Relaxed structures: amorphous Ge37As28Sb5Se30

A learned potential made each cell by melting and quenching, and DFT then relaxed it at 0 K.

A cell of the glass, with its volume free (As27Ge36Sb5Se29), relaxed in r2SCAN+rVV10:
97
Lattice="13.5814 0 0 0 13.5814 0 0 0 13.5814" pbc="T T T"
Se 8.577 0.56 0.055
As 9.006 6.936 0.066
Ge 2.075 1.586 0.357
Ge 12.489 5.11 0.435
Se 3.904 5.248 0.528
Se 6.087 8.025 0.538
Sb 10.648 12.71 0.649
Se 9.321 10.421 0.776
Ge 4.413 9.656 0.86
Ge 0.996 8.592 1.079
As 13.073 10.5 1.095
Ge 11.215 8.971 1.295
Se 7.94 3.754 1.59
Se 5.105 1.462 1.757
Se 5.151 11.752 1.793
Se 0.597 6.41 1.95
Ge 7.677 1.377 2.301
Ge 4.115 3.699 2.335
As 1.288 13.008 2.49
Ge 8.976 6.797 2.553
Se 2.863 9.095 2.634
Ge 6.544 7.137 2.817
As 1.781 3.337 3.071
Se 11.708 4.341 3.09
Ge 7.102 10.996 3.445
Ge 13.234 11.389 3.414
Ge 3.178 11.587 3.389
Ge 9.309 4.553 3.457
As 10.565 8.333 3.554
Ge 5.349 5.132 3.907
Ge 12.417 6.631 3.876
Sb 11.339 1.11 4.149
Ge 1.667 1.151 4.199
Se 5.77 8.922 4.242
Se 11.108 12.05 4.232
Se 0.587 9.657 4.767
Se 6.355 3.287 5.055
Ge 1.787 4.741 5.183
As 3.763 6.327 5.357
Se 6.405 12.231 5.418
Se 3.604 0.78 5.466
Se 13.383 1.463 5.719
Ge 7.886 9.127 5.698
Ge 3.973 11.918 5.844
Se 9.314 1.174 5.85
Ge 8.59 3.924 5.88
Se 11.341 5.542 6.224
Ge 0.048 6.431 6.21
Se 7.968 6.713 6.472
Ge 13.105 8.905 6.806
As 10.653 9.472 6.841
As 4.522 5.099 7.385
As 2.392 3.798 7.457
Ge 10.128 7.159 7.467
As 3.219 8.874 7.79
As 11.901 12.717 7.82
As 6.886 9.688 7.933
Ge 10.319 0.982 8.14
Se 1.776 12.12 8.182
Se 11.597 2.988 8.342
As 0.994 5.559 8.458
Ge 1.07 9.862 8.535
Se 5.09 0.896 8.629
As 7.661 4.202 8.829
As 4.766 10.514 8.819
Ge 10.371 11.011 8.784
As 8.044 11.961 8.957
Sb 3.346 6.67 9.248
As 0.864 1.924 9.326
Ge 0.088 13.185 9.485
Ge 9.993 4.219 9.657
Se 10.674 6.529 9.706
Ge 6.907 1.994 9.815
As 7.675 8.172 9.757
As 8.926 0.613 10.101
Ge 3.242 1.575 10.059
Sb 6.602 5.875 10.652
As 4.11 3.715 10.81
As 5.812 9.473 10.878
Ge 0.033 9.925 10.856
As 11.048 10.141 10.985
As 7.321 11.414 11.282
Ge 13.04 2.752 11.365
As 11.285 12.517 11.62
Se 0.646 4.921 11.844
As 0.158 12.246 11.77
Se 10.535 3.555 11.89
Ge 8.74 9.362 11.929
As 6.041 2.71 11.985
Se 3.158 0.174 12.067
Sb 1.776 8.219 12.141
Se 3.111 10.437 12.605
Ge 2.608 3.772 12.744
Ge 8.351 4.697 12.684
Ge 5.539 0.42 12.958
As 11.351 7.258 13.141
Se 13.254 1.534 13.46

A cell of the glass, with its volume free (As29Ge38Sb5Se31), relaxed in r2SCAN+rVV10:
103
Lattice="14.0266 0 0 0 14.0266 0 0 0 14.0266" pbc="T T T"
Ge 4.345 3.056 0.212
Ge 2.187 12.229 0.191
Se 6.588 5.968 0.492
Ge 1.087 3.168 0.584
Ge 7.335 9.373 0.722
Se 12.823 10.654 0.866
As 2.841 1.359 1.085
Ge 4.29 11.254 1.095
Ge 6.025 13.007 1.136
Se 9.73 1.038 1.227
Se 10.273 5.368 1.153
Se 3.789 5.032 1.421
Se 0.721 6.964 1.373
As 7.983 11.541 1.627
Ge 7.651 2.077 1.849
Sb 0.257 12.483 2.061
Ge 7.088 7.505 2.335
Ge 10.809 11.394 2.439
As 13.109 5.702 2.664
As 13.986 3.362 2.835
As 6.115 0.569 3.035
Ge 8.83 5.796 3.001
Se 10.553 9.019 3.122
As 4.777 7.754 3.242
As 7.339 3.898 3.441
Ge 3.612 11.534 3.448
Se 1.346 10.746 3.658
Ge 7.348 10.997 3.932
As 4.305 3.929 4.222
Se 10.723 1.882 4.258
As 1.796 4.222 4.256
Sb 0.919 6.784 4.291
As 5.123 9.91 4.53
As 11.776 12.326 4.735
As 7.524 13.369 4.657
Se 10.302 5.511 4.863
Se 2.127 0.717 5.109
Ge 9.116 3.423 5.058
Sb 8.968 9.251 5.125
As 4.436 6.27 5.226
Ge 9.991 13.888 5.255
Ge 3.849 13.132 5.422
Se 6.675 6.252 6.077
As 4.562 2.788 6.44
Ge 10.797 10.785 6.354
Ge 1.04 3.909 6.597
Se 13.328 2.072 6.651
Se 13.916 5.968 6.654
Ge 6.064 13.732 6.674
Se 12.325 9.023 6.845
Ge 4.787 10.277 7.039
Se 2.835 11.613 7.049
Ge 6.371 4.203 7.329
Sb 0.829 0.054 7.382
As 8.601 3.284 7.405
Ge 10.523 7.411 7.572
Se 6.713 11.554 7.64
Ge 9.872 0.034 7.744
Ge 7.667 1.116 8.147
As 2.989 3.796 8.097
As 4.689 8.297 8.34
As 10.255 11.803 8.533
Ge 11.772 1.505 8.634
Ge 12.798 11.7 8.975
Ge 2.423 1.552 9.055
As 12.122 5.725 9.087
Se 4.444 0.336 9.254
As 0.479 8.1 9.523
As 10.969 3.623 9.649
Se 5.867 4.221 9.635
Se 9.621 8.516 9.649
Ge 6.622 9.319 9.844
Se 13.145 0.038 9.918
Ge 2.9 8.67 9.932
As 0.37 5.697 10.086
Ge 6.272 1.82 10.236
Se 2.48 10.99 10.547
Ge 10.932 6.972 10.893
Se 12.182 10.622 11.237
Se 9.721 1.358 11.33
Se 6.148 7.473 11.5
Se 5.957 11.104 11.549
Ge 1.888 1.628 11.59
Se 9.244 5.296 11.612
Ge 3.628 6.947 11.601
Ge 13.844 8.971 11.727
Se 3.442 3.449 11.989
Sb 11.36 3.39 12.284
As 13.505 5.386 12.323
As 1.812 10.226 12.687
Se 13.818 1.867 12.932
As 12.38 7.407 12.948
Se 9.673 11.948 12.92
As 3.177 0.069 13.017
As 6.458 0.206 13.037
Ge 5.533 9.337 13.027
Ge 12.115 12.413 13.053
Ge 8.91 0.139 13.182
Se 9.231 8.731 13.43
As 3.301 8.487 13.583
As 6.689 2.599 13.689
Ge 1.84 5.448 13.67
Ge 8.773 6.414 13.67

A cell of the glass, with its volume free (As27Ge36Sb5Se29), relaxed in r2SCAN+rVV10:
97
Lattice="13.625 0 0 0 13.625 0 0 0 13.625" pbc="T T T"
Se 11.527 1.004 0.165
Se 5.019 3.565 0.47
As 11.871 7.538 0.519
Se 3.905 10.552 0.834
Ge 1.399 0.178 1.093
Ge 4.94 1.327 1.212
As 2.061 7.598 1.159
Sb 8.508 4.256 1.289
Se 6.207 7.304 1.326
As 1.418 3.904 1.516
Se 7.089 0.738 2.062
Ge 11.741 10.613 2.07
Se 9.503 11.632 2.152
Ge 4.055 6.778 2.344
Ge 13.235 12.584 2.343
Ge 3.791 4.311 2.421
Se 11.957 4.362 2.601
Se 2.981 1.043 2.784
Ge 10.021 6.042 2.761
Ge 10.697 2.255 3.259
Se 1.183 11.078 3.42
Ge 11.231 8.547 3.479
Se 13.493 7.678 3.824
Se 12.521 0.625 3.974
Se 5.442 4.088 4.228
Ge 6.583 0.132 4.318
Se 7.425 9.413 4.427
Ge 13.093 5.428 4.468
Se 4.032 7.845 4.486
Ge 9.168 11.01 4.458
As 4.956 11.905 4.557
Se 1.702 4.539 4.785
Se 8.764 5.285 4.782
Ge 2.978 13.357 5
As 8.827 13.292 5.283
Se 11.152 10.133 5.408
Ge 0.556 12.546 5.4
Ge 5.676 2.109 5.552
Ge 2.715 6.388 5.912
Sb 10.334 2.853 5.952
Se 3.54 1.593 6.395
As 12.039 4.867 6.607
Sb 10.086 6.71 6.598
Ge 6.367 9.396 6.693
Se 5.51 11.931 6.92
Se 0.412 1.469 7.043
As 0.917 7.693 7.02
Se 6.242 6.303 7.105
As 2.625 9.447 7.281
Ge 7.562 13.311 7.396
As 4.16 5.179 7.571
Sb 7.198 2.37 7.775
As 1.313 11.482 7.766
Se 11.147 12.54 7.819
Ge 11.745 1.289 7.957
Se 8.414 9.968 8.016
As 9.192 4.934 8.437
As 12.673 11.055 8.914
Ge 0.1 4.079 9.102
Ge 1.112 6.41 9.126
Ge 1.457 1.093 9.173
Ge 7.232 6.143 9.294
As 3.928 8.763 9.302
As 2.878 12.702 9.255
As 3.523 6.371 9.627
Se 5.679 1.278 9.715
Ge 8.181 8.36 9.673
Se 2.339 3.144 9.915
Ge 7.174 12.994 9.875
As 12.942 0.821 10.353
Se 9.717 2.353 10.41
Se 10.454 8.146 10.414
Ge 10.142 4.719 10.729
As 0.126 8.032 10.689
Ge 2.239 9.255 11.035
As 5.66 11.204 10.976
As 12.952 12.125 11.13
Ge 1.767 11.662 11.194
As 12.537 4.466 11.389
Ge 6.177 5.215 11.434
As 6.963 9.228 11.627
Ge 8.261 13.117 12.089
Se 9.811 11.329 12.282
Ge 13.051 2.231 12.406
As 8.599 5.539 12.573
Ge 13.434 6.418 12.553
Ge 5.528 7.407 12.612
As 4.601 0.276 12.677
Ge 9.856 7.72 12.7
Sb 9.251 1.895 12.921
Ge 3.41 8.66 13.083
As 6.265 12.17 13.17
As 1.716 2.231 13.32
Ge 2.808 12.335 13.335
As 1.963 5.571 13.374
As 8.467 9.704 13.514
Se 12.596 9.756 13.555

A cell of the glass, with its volume free (As29Ge38Sb5Se31), relaxed in r2SCAN+rVV10:
103
Lattice="13.8463 0 0 0 13.8463 0 0 0 13.8463" pbc="T T T"
As 0.196 6.135 0.276
Se 4.271 6.769 0.33
As 11.124 8.935 0.498
Se 10.763 3.356 0.908
Ge 7.501 8.806 0.953
Se 11.694 12.978 1.139
Se 5.56 10.2 1.307
As 5.952 0.227 1.413
Se 0.183 2.739 1.469
Se 8.331 1.021 1.685
Ge 2.46 3.087 1.939
Sb 2.218 6.973 1.934
Ge 12.341 7.212 1.867
Ge 7.928 5.23 1.979
Ge 10.4 5.531 2.004
Ge 9.502 9.813 2.121
Ge 9.418 12.521 2.264
Ge 0.686 0.309 2.356
Se 6.715 7.199 2.575
Se 3.067 1.057 2.939
Se 2.603 11.081 3.075
Se 13.557 9.542 3.31
Se 2.854 4.941 3.38
As 6.328 12.541 3.448
Se 6.749 3.819 3.543
Ge 8.324 2.072 3.908
Ge 1.945 8.965 4.298
Ge 12.933 1.347 4.374
Ge 10.833 5.012 4.381
Se 10.036 8.577 4.475
Se 10.459 12.798 4.523
Ge 4.224 11.948 4.644
Ge 10.714 2.593 4.795
Ge 12.364 8.255 4.963
Sb 0.688 12.403 4.968
As 13.06 5.87 5.076
As 6.894 0.374 5.161
Se 0.719 2.994 5.262
Sb 7.24 9.886 5.258
Se 5.211 6.421 5.425
Ge 9.484 6.507 5.813
As 2.914 13.659 5.806
As 4.686 9.941 5.971
Se 4.217 2.856 6.18
Ge 7.21 7.408 6.208
Ge 8.796 13.102 6.222
Se 12.864 0.114 6.645
Ge 1 10.101 6.557
Se 12.566 9.479 6.999
Ge 5.456 1.077 7.206
As 10.32 3.01 7.203
Ge 0.134 2.136 7.372
As 7.398 4.086 7.351
As 8.543 10.927 7.359
Sb 4.861 4.979 7.584
Ge 12.729 5.781 7.612
Se 2.319 7.9 7.631
Ge 9.209 0.972 7.968
As 10.498 6.911 8.01
As 3.644 13.175 8.135
As 4.801 10.907 8.199
As 12.318 3.477 8.516
Se 0.966 11.63 8.488
Se 7.032 7.657 8.601
Se 2.087 1.875 8.768
As 7.122 2.075 8.752
Ge 1.019 6.308 9.086
As 7.025 11.696 9.168
Sb 8.498 5.591 9.293
Ge 3.248 9.246 9.367
Se 9.8 13.374 9.751
As 10.342 9.519 10.392
As 1.24 10.21 10.418
As 13.653 8.15 10.492
Se 4.814 3.968 10.589
Se 4.586 7.943 10.81
Se 9.958 2.942 10.886
As 5.115 0.4 10.975
Ge 1.193 1.611 11.021
Ge 8.007 10.205 11.079
Se 11.739 11.191 11.403
As 13.437 13.684 11.384
Se 0.567 3.855 11.47
Ge 9.448 0.763 11.85
Ge 2.807 4.644 11.854
Se 11.187 6.021 11.931
As 4.62 11.996 12.005
Ge 2.92 7.06 12.247
Ge 9.981 8.039 12.327
As 3.245 1.218 12.437
As 7.49 8.001 12.352
As 6.897 1.094 12.526
Ge 0.947 11.98 12.648
Ge 6.013 3.374 12.662
Ge 9.756 4.291 12.806
As 0.822 8.184 12.797
Se 8.504 11.726 12.945
Ge 11.86 0.918 13.157
As 7.524 5.196 13.339
Ge 3.751 3.341 13.703
Ge 12.561 10.936 13.714
As 3.033 13.004 13.726
Ge 6.276 12.05 13.807

A cell of the glass, with its volume free (As27Ge36Sb5Se29), relaxed in r2SCAN+rVV10:
97
Lattice="13.7124 0 0 0 13.7124 0 0 0 13.7124" pbc="T T T"
Ge 11.403 10.191 0.141
Ge 9.599 13.143 0.209
Ge 3.677 1.463 0.467
Se 12.369 4.345 0.48
Ge 5.05 13.087 0.737
Ge 11.809 0.035 1.027
Ge 10.113 4.291 1.249
Ge 12.122 6.672 1.161
As 3.872 10.973 1.317
Se 5.646 6.753 1.445
Sb 6.237 4.202 1.543
As 13.015 11.612 1.469
Ge 3.335 6.315 1.622
As 7.684 10.136 1.799
Se 1.9 8.183 1.944
As 9.799 6.673 1.976
As 10.008 9.431 2.026
Ge 8.381 12.439 2.234
Se 1.955 0.583 2.29
As 6.511 0.24 2.548
Se 9.233 2.443 2.514
Ge 0.117 6.823 2.914
Ge 11.024 0.977 3.131
Ge 2.952 12.288 3.211
Se 4.488 3.179 3.27
Ge 11.382 11.105 3.318
Se 0.726 4.553 3.474
Ge 3.028 5.017 3.677
Ge 5.181 12.783 4.231
As 9.811 12.803 4.246
As 1.122 11.094 4.414
Se 7.35 6.137 4.544
Se 12.706 1.768 4.566
Se 5.784 10.458 4.635
As 11.096 5.792 4.968
As 12.883 7.474 5.119
Ge 11.782 9.703 5.317
As 9.292 9.645 5.402
As 2.309 9.158 5.468
Ge 9.172 7.189 5.633
Se 3.613 6.016 5.757
Ge 12.162 13.494 5.884
Ge 6.954 4.272 6.11
Ge 4.253 10.283 6.446
As 5.856 13.643 6.442
Se 9.209 3.187 6.485
As 0.664 12.356 6.497
Sb 4.732 2.35 6.853
Se 0.842 3.302 6.929
Ge 8.929 0.711 7.104
Ge 1.908 5.398 7.416
As 12.782 10.683 7.395
As 3.788 12.563 7.361
Ge 0.874 9.028 7.519
Se 8.898 10.629 7.538
Sb 11.075 4.819 7.584
As 13.583 6.76 7.811
As 6.835 5.82 8.049
As 9.068 6.702 8.023
Se 5.147 8.737 8.046
Se 11.418 0.864 8.067
Ge 2.383 2.086 8.325
Se 7.543 0.584 9.325
Ge 5.857 2.409 9.342
As 3.568 5.458 9.332
Ge 8.707 8.91 9.308
Se 1.387 0.202 9.428
Se 4.475 12.225 9.632
Se 1.708 9.483 9.794
Ge 4.12 9.896 9.816
Ge 7.227 4.34 9.94
Ge 12.87 0.732 9.962
Se 13.668 6.064 10.17
Se 10.98 8.95 10.169
As 2.458 3.464 10.364
Ge 9.589 3.773 10.698
As 9.289 1.221 10.904
Sb 2.171 7.012 11.117
As 4.284 2.024 11.218
Se 12.757 12.549 11.403
Se 12.654 2.522 11.534
Se 5.81 5.591 11.456
Ge 7.167 8.355 11.602
As 10.938 7.065 11.667
Se 4.676 9.117 11.936
As 9.953 11.394 12.254
Se 6.49 12.568 12.489
Ge 13.285 0.666 12.936
Ge 4.823 3.876 12.885
As 7.902 0.916 12.95
Se 8.626 4.443 12.985
As 12.659 8.195 13.012
Ge 7.843 10.397 13.021
Ge 8.883 7.042 13.246
Sb 1.933 11.122 13.222
Ge 1.873 0.006 13.448
Se 2.647 4.919 13.453

A cell of the glass, with its volume free (As29Ge38Sb5Se31), relaxed in r2SCAN+rVV10:
103
Lattice="13.8474 0 0 0 13.8474 0 0 0 13.8474" pbc="T T T"
Se 3.678 7.847 0.124
Se 8.32 6.265 0.197
As 10.817 12.451 0.242
As 11.232 3.284 0.339
Se 2.979 3.922 0.298
As 6.899 3.197 0.532
As 4.177 11.644 0.486
Se 0.127 0.76 0.644
Ge 2.218 6.071 0.749
As 0.747 10.809 1.011
Ge 9.783 10.274 1.079
Ge 5.825 1.137 1.344
Ge 12.462 7.721 1.268
Ge 9.821 4.924 1.517
Ge 12.938 12.594 1.468
Ge 9.869 0.702 1.621
Ge 6.333 11.36 1.605
As 12.91 4.092 1.994
As 2.076 0.773 2.053
Ge 2.484 12.143 2.237
Ge 7.587 13.45 2.203
As 8.438 3.145 2.52
As 13.82 9.241 2.732
Se 5.773 5.93 2.759
As 11.569 6.028 2.885
Se 1.749 6.166 3.143
As 4.694 2.423 3.199
Se 6.395 9.789 3.349
Ge 8.923 10.244 3.544
As 11.786 10.433 3.601
Ge 6.543 3.963 3.844
Ge 11.042 0.509 3.884
As 12.885 12.679 3.898
As 2.803 8.159 4.084
As 1.138 1.402 4.245
Ge 2.611 3.827 4.165
Se 9.288 7.885 4.296
Sb 12.367 2.835 4.392
Se 3.299 11.601 4.38
Se 7.109 0.081 4.593
Ge 5.195 7.426 4.554
Ge 4.73 0.935 5.148
Se 10.217 4.151 5.235
Ge 12.423 9.471 5.772
Sb 2.421 13.61 5.842
Se 13.244 7.206 5.951
As 8.343 12.297 5.964
Ge 10.012 0.312 6.158
Ge 1.812 7.329 6.239
Ge 6.743 3.881 6.337
Se 0.328 10.99 6.287
As 2.877 5.008 6.547
As 5.168 5.95 6.64
Ge 8.97 8.307 6.612
Ge 9.039 2.617 6.695
Se 4.917 2.422 6.984
Se 6.82 9.302 6.991
As 13.133 1.807 7.255
As 10.628 10.002 7.314
Se 9.101 6.227 7.717
As 11.851 13.594 7.773
Se 4.62 12.049 7.887
Ge 6.927 12.672 7.963
As 12.114 3.827 8.334
Se 2.341 8.511 8.282
Ge 5.32 7.856 8.422
Sb 1.699 1.97 8.504
Sb 0.737 10.524 8.765
Se 7.141 1.006 8.93
As 9.898 3.112 8.971
Ge 12.142 9.417 9.165
Ge 7.371 6.737 9.335
Ge 10.726 0.881 9.592
Se 8.097 11.408 9.602
Ge 3.857 12.932 10.01
Se 12.664 7.23 10.086
As 1.59 13.84 10.212
Ge 8.699 13.597 10.335
Se 1.19 3.8 10.464
Se 3.858 5.764 10.508
Se 7.337 4.735 10.614
Ge 12.659 3.457 10.711
Se 11.199 10.994 10.657
As 4.873 9.367 10.797
Se 4.554 2.537 11.028
Se 8.627 8.111 10.953
Se 3.171 11.016 11.266
Se 12.274 1.157 11.367
Ge 5.409 0.311 11.578
Ge 3.188 7.745 11.57
Ge 9.24 5.844 11.836
Sb 0.454 8.342 11.813
Ge 2.217 1.926 12.012
Ge 11.72 5.089 12.438
Ge 5.007 4.676 12.526
As 7.709 0.034 12.552
Se 8.362 2.328 12.645
Ge 12.573 10.697 12.64
Ge 6.634 8.429 12.684
As 11.041 8.766 13.431
As 13.839 6.356 13.538
Se 7.671 10.614 13.479
As 4.13 0.16 13.691
